Relaxed structures: In(101) on Al-ended Ti3AlC2(0001) (312 MAX structure)

The metal film is strained to fit the substrate, and the learned potential PET-MAD placed it. DFT then relaxed the substrate's upper half and the film's two nearest planes, with the rest of the film rigid.

The strained film alone (28 In atoms), relaxed in r2SCAN+rVV10:
28
Lattice="-3.0639 -5.3069 0 10.7237 -2.6534 0 0 0 38.1288" pbc="T T F"
In 2.041 -6.171 24.482
In 7.522 -5.733 24.529
In -0.517 -4.531 24.547
In 4.857 -4.311 24.477
In 2.296 -2.673 24.515
In 7.714 -2.387 24.476
In -0.322 -1.139 24.551
In 6.795 -7.228 27.247
In 4.162 -5.715 27.241
In 1.549 -4.191 27.218
In 7.007 -3.83 27.207
In 4.402 -2.302 27.244
In 1.776 -0.777 27.235
In -1.082 -2.667 27.266
In 0.737 -5.445 29.926
In 6.208 -5.066 29.926
In -1.889 -3.929 29.926
In 3.582 -3.55 29.926
In 9.053 -3.171 29.926
In 0.956 -2.033 29.926
In 6.427 -1.654 29.926
In 5.286 -6.663 32.625
In 2.66 -5.147 32.625
In 8.131 -4.768 32.625
In 0.034 -3.631 32.625
In 5.505 -3.251 32.625
In 2.879 -1.735 32.625
In 0.253 -0.219 32.625

The substrate's slab alone (16 Al, 32 C and 48 Ti atoms), relaxed in r2SCAN+rVV10:
96
Lattice="-3.0639 -5.3069 0 10.7237 -2.6534 0 0 0 38.1288" pbc="T T F"
Ti 1.532 -6.191 5.5
Ti 4.596 -6.191 5.5
Ti 7.66 -6.191 5.5
Ti 0 -3.538 5.5
Ti 3.064 -3.538 5.5
Ti 6.128 -3.538 5.5
Ti 9.192 -3.538 5.5
Ti 1.532 -0.884 5.5
C 6.128 -7.076 6.523
C -1.532 -4.422 6.523
C 1.532 -4.423 6.523
C 4.596 -4.422 6.523
C 7.66 -4.423 6.523
C 0 -1.769 6.523
C 3.064 -1.769 6.523
C 6.128 -1.769 6.523
Ti 0 -5.307 7.852
Ti 3.064 -5.307 7.852
Ti 6.128 -5.307 7.852
Ti -1.532 -2.654 7.852
Ti 1.532 -2.654 7.852
Ti 4.596 -2.654 7.852
Ti 7.66 -2.654 7.852
Ti 0 0 7.852
C 1.532 -6.192 9.13
C 4.596 -6.192 9.13
C 7.66 -6.192 9.13
C 0 -3.538 9.13
C 3.064 -3.538 9.13
C 6.128 -3.538 9.13
C 9.192 -3.538 9.13
C 1.532 -0.885 9.13
Ti 6.128 -7.076 10.205
Ti -1.532 -4.423 10.205
Ti 1.532 -4.423 10.205
Ti 4.596 -4.423 10.205
Ti 7.66 -4.423 10.205
Ti 0 -1.769 10.205
Ti 3.064 -1.769 10.205
Ti 6.128 -1.769 10.205
Al 0 -5.307 12.492
Al 3.064 -5.307 12.492
Al 6.128 -5.307 12.492
Al -1.532 -2.653 12.492
Al 1.532 -2.653 12.492
Al 4.596 -2.653 12.492
Al 7.66 -2.653 12.492
Al 0 0 12.492
Ti 6.128 -7.076 14.775
Ti -1.532 -4.422 14.775
Ti 1.532 -4.423 14.775
Ti 4.596 -4.423 14.775
Ti 7.66 -4.423 14.775
Ti 0 -1.769 14.775
Ti 3.064 -1.769 14.775
Ti 6.128 -1.769 14.775
C 1.532 -6.191 15.848
C 4.596 -6.191 15.848
C 7.66 -6.191 15.848
C 0 -3.538 15.848
C 3.064 -3.538 15.848
C 6.128 -3.538 15.848
C 9.192 -3.538 15.848
C 1.532 -0.884 15.848
Ti 0 -5.307 17.145
Ti 3.064 -5.307 17.145
Ti 6.128 -5.307 17.145
Ti -1.532 -2.653 17.145
Ti 1.532 -2.653 17.145
Ti 4.596 -2.653 17.145
Ti 7.66 -2.653 17.145
Ti 0 0 17.145
C 6.128 -7.076 18.424
C -1.532 -4.423 18.424
C 1.532 -4.423 18.424
C 4.596 -4.423 18.424
C 7.66 -4.423 18.424
C 0 -1.769 18.424
C 3.064 -1.769 18.424
C 6.128 -1.769 18.424
Ti 1.532 -6.191 19.513
Ti 4.596 -6.191 19.513
Ti 7.66 -6.191 19.513
Ti 0 -3.538 19.513
Ti 3.064 -3.538 19.513
Ti 6.128 -3.538 19.513
Ti 9.192 -3.538 19.513
Ti 1.532 -0.884 19.513
Al 0 -5.307 21.748
Al 3.064 -5.307 21.748
Al 6.128 -5.307 21.748
Al -1.532 -2.653 21.748
Al 1.532 -2.653 21.748
Al 4.596 -2.653 21.748
Al 7.66 -2.653 21.748
Al 0 0 21.748

The strained film alone (28 In atoms), relaxed in r2SCAN+rVV10:
28
Lattice="-3.0639 -5.3069 0 10.7237 -2.6534 0 0 0 38.1288" pbc="T T F"
In 2.273 -5.877 23.904
In 7.744 -5.498 23.904
In -0.353 -4.361 23.904
In 5.118 -3.982 23.904
In 2.492 -2.466 23.904
In 7.963 -2.087 23.904
In -0.134 -0.95 23.904
In 6.832 -7.076 26.661
In 4.206 -5.56 26.661
In 1.579 -4.043 26.661
In 7.051 -3.664 26.661
In -1.047 -2.527 26.661
In 4.424 -2.148 26.661
In 1.798 -0.632 26.661
In 0.657 -5.64 29.348
In 6.128 -5.261 29.348
In -1.969 -4.124 29.348
In 3.502 -3.745 29.348
In 8.973 -3.366 29.348
In 0.876 -2.228 29.348
In 6.347 -1.849 29.348
In 5.206 -6.858 32.047
In 2.58 -5.342 32.047
In 8.051 -4.963 32.047
In -0.046 -3.825 32.047
In 5.425 -3.446 32.047
In 2.799 -1.93 32.047
In 0.173 -0.414 32.047
